Relaxed structures from a DFT study of a free-standing (001) film of 2 cation layers cut from tetragonal (P42/nmc) ZrO2; indexed on a 3.6 × 3.6 × 5.2 Å cell, with 2 × (O replaced by 2 F) on each face per 26 Å² cell

They can include metastable forms, forms that only their symmetry keeps from distorting, and reference structures, such as a clean host or a free molecule. Many lattices were held, and may come from another functional. Learned potentials proposed many of the starting structures, and made any amorphous part.

A film (8 F, 4 O and 4 Zr atoms), relaxed in r2SCAN+rVV10:
16
Lattice="5.0837 0 0 0 5.0837 0 0 0 19" pbc="T T F"
F 1.037 0.813 6.992
F 1.718 3.355 6.992
F 3.663 1.326 7.248
F 4.176 3.867 7.248
Zr 0.221 2.336 8.146
Zr 2.535 4.878 8.146
O 1.87 1.476 9.239
O 0.886 4.018 9.238
O 4.412 1.476 9.761
O 3.428 4.018 9.761
Zr 2.764 2.336 10.854
Zr 5.077 4.878 10.853
F 1.122 1.326 11.752
F 1.635 3.868 11.751
F 3.58 0.814 12.008
F 4.261 3.356 12.008

A film (8 F, 4 O and 4 Zr atoms), relaxed in r2SCAN+rVV10:
16
Lattice="5.0837 0 0 0 5.0837 0 0 0 18.7" pbc="T T F"
F 4.189 0.99 6.994
F 1.647 1.553 6.995
F 3.435 3.531 6.998
F 0.894 4.095 6.998
Zr 2.542 0.002 8.051
Zr 0 2.541 8.051
O 0.992 1.272 9.349
O 3.534 1.271 9.349
O 1.555 3.815 9.352
O 4.097 3.812 9.352
Zr 2.547 2.544 10.65
Zr 0.005 5.083 10.649
F 1.654 0.989 11.702
F 4.196 1.554 11.702
F 0.9 3.532 11.706
F 3.442 4.096 11.706
